Relaxed structures: amorphous Hf60La40 oxide

A learned potential made each cell by melting and quenching, and DFT then relaxed it at 0 K.

A cell of the glass, with its volume free (Hf21La14O63), relaxed in r2SCAN+rVV10:
98
Lattice="11.0832 0 0 0 11.0832 0 0 0 11.0832" pbc="T T T"
O 1.678 1.061 0.192
O 10.283 4.831 0.272
O 10.783 10.091 0.293
O 3.216 3.782 0.372
O 5.074 6.676 0.556
O 3.599 9.865 0.641
La 7.5 5.931 0.671
O 4.596 1.479 0.76
O 6.578 10.482 0.94
Hf 10.763 1.068 1.036
O 9.319 2.673 0.961
O 8.394 8.208 1.026
O 5.986 4.032 1.172
Hf 10.485 8.35 1.346
Hf 3.671 8.124 1.561
O 8.947 0.228 1.659
Hf 2.823 2.075 1.679
Hf 4.313 4.918 1.796
O 2.708 6.182 1.794
La 7.219 1.876 1.876
O 1.374 8.569 1.933
O 0.831 2.862 2.002
Hf 10.119 4.172 2.211
O 10.806 6.439 2.382
O 8.344 4.936 2.537
O 5.419 8.607 2.519
Hf 7.352 9.196 2.526
O 0.179 0.288 2.814
O 3.511 3.517 2.957
O 9.542 9.141 3.161
Hf 1.5 6.893 3.327
O 2.993 0.959 3.383
O 5.327 5.608 3.436
O 9.284 2.173 3.476
O 3.157 8.152 3.62
O 7.296 10.879 3.686
Hf 9.432 0.053 3.776
O 6.352 2.513 3.858
O 7.38 7.794 4.047
La 1.609 10.134 4.134
O 10.582 4.408 4.224
La 1.794 3.444 4.616
O 2.291 5.649 4.622
La 5.039 0.755 4.672
Hf 5.852 4.225 4.721
La 9.41 6.843 4.702
La 5.215 7.647 4.77
O 0.61 7.95 4.789
Hf 9.193 3.086 5.212
O 10.661 10.843 5.325
O 4.293 3.077 5.518
O 7.792 4.519 5.472
O 3.429 10.133 5.814
O 8.292 1.425 5.962
O 5.276 5.503 6.269
O 10.873 2.833 6.359
O 10.763 6.057 6.602
La 1.86 7.139 6.676
O 5.862 8.901 6.688
O 5.467 0.57 6.925
O 2.133 4.373 6.861
O 8.512 7.316 7.07
Hf 4.085 4.087 7.294
La 10.211 0.521 7.411
Hf 0.253 4.412 7.644
Hf 4.36 10.042 7.568
Hf 7.095 1.429 7.767
O 6.003 3.216 7.769
La 7.467 5.105 7.857
O 0.423 8.613 7.97
O 3.49 8.23 8.136
Hf 7.321 8.603 8.064
O 8.017 10.623 8.054
O 8.725 2.658 8.205
O 1.185 0.354 8.297
O 3.49 2.705 8.638
Hf 10.267 7.22 8.608
O 1.116 6.044 8.674
O 9.705 5.112 8.773
O 4.303 5.359 8.944
O 6.596 6.923 9.084
O 3.58 0.011 9.243
O 0.593 3.242 9.341
Hf 2.007 1.681 9.388
O 8.887 8.469 9.389
O 5.657 9.334 9.395
Hf 4.609 7.215 9.578
O 6.496 1.114 9.766
La 1.604 9.409 9.992
O 9.97 1.235 10.118
Hf 9.49 3.325 10.051
La 5.298 3.206 10.183
O 7.612 4.171 10.162
La 8.447 10.444 10.526
O 11.024 7.496 10.619
O 2.896 7.567 10.669
Hf 5.031 10.857 10.773
La 1.419 5.494 10.859

A cell of the glass, with its volume free (Hf21La14O63), relaxed in r2SCAN+rVV10:
98
Lattice="11.2724 0 0 0 11.2724 0 0 0 11.2724" pbc="T T T"
O 10.251 0.14 0.002
La 0.075 5.129 0.113
O 2.387 9.481 0.12
Hf 5.615 7.229 0.314
O 5.146 9.339 0.308
O 2.138 6.099 0.367
Hf 0.211 1.631 0.487
O 5.457 5.241 0.47
O 4.028 1.893 0.653
O 0.04 7.874 0.693
O 7.287 0.176 0.806
Hf 3.107 11.164 1.247
O 7.983 3.153 1.34
La 3.506 4.382 1.375
Hf 1.95 7.83 1.376
O 7.24 8.026 1.434
O 1.232 3.297 1.463
O 3.968 7.267 1.69
Hf 6.493 9.91 1.729
O 9.557 5.367 1.765
O 1.519 0.658 2.116
O 10.436 1.858 2.241
La 9.562 7.844 2.231
La 6.233 1.951 2.261
O 4.86 11.213 2.307
O 2.699 9.567 2.554
Hf 9.222 3.63 2.84
O 5.134 3.851 3.033
O 10.996 9.816 3.143
O 8.176 9.832 3.159
Hf 0.961 2.475 3.346
O 1.84 7.149 3.294
Hf 9.613 0.038 3.539
O 8.406 1.697 3.546
O 5.857 6.725 3.481
Hf 3.954 7.636 3.646
O 5.541 9.177 3.553
O 10.956 3.907 3.948
Hf 1.489 10.415 4.01
O 2.39 3.515 4.209
O 2.946 0.595 4.274
O 7.957 4.331 4.347
O 0.246 0.841 4.481
O 5.989 1.036 4.539
O 8.911 7.192 4.456
Hf 7.066 8.052 4.479
Hf 4.697 10.869 4.483
Hf 5.596 4.971 4.586
O 3.838 5.956 4.802
O 3.335 9.16 4.947
La 1.461 5.535 5.207
O 9.356 11.107 5.519
La 7.939 2.092 5.743
O 6.69 6.375 5.791
Hf 8.632 5.606 5.919
O 5.496 3.521 6.036
O 1.075 10.09 6.021
La 3.354 2.326 6.105
O 6.757 9.139 6.074
O 4.258 11.215 6.488
Hf 11.17 0.552 6.628
O 10.196 2.288 6.619
O 10.569 5.495 6.653
Hf 2.736 9.171 6.916
O 2.162 4.233 7.011
O 2.383 7.276 6.988
O 7.912 4.178 7.184
La 8.764 9.581 7.323
O 8.558 7.087 7.407
O 1.46 1.495 7.46
O 6.941 1.348 7.665
O 4.61 9.211 8.008
La 0.212 3.422 8.127
Hf 6.187 3.437 8.063
La 6.189 7.305 8.06
Hf 5.496 11.27 8.072
O 4.534 2.106 8.346
O 10.214 11.215 8.316
O 5.302 5.143 8.45
Hf 10.292 6.59 8.421
O 10.523 8.499 8.62
La 2.979 5.67 8.844
O 2.148 9.643 8.784
O 7.154 10.294 8.842
O 0.684 5.661 9.107
O 4.449 0.005 9.827
O 7.095 2.947 9.807
Hf 3.828 9.334 9.923
Hf 3.37 1.873 10.042
O 9.514 5.722 9.967
O 4.278 7.393 9.973
La 8.301 0.912 10.08
O 2.613 3.664 10.117
La 0.25 9.863 10.106
O 6.967 7 10.15
O 10.714 2.891 10.438
O 1.834 0.75 10.761
La 7.696 4.804 11.03
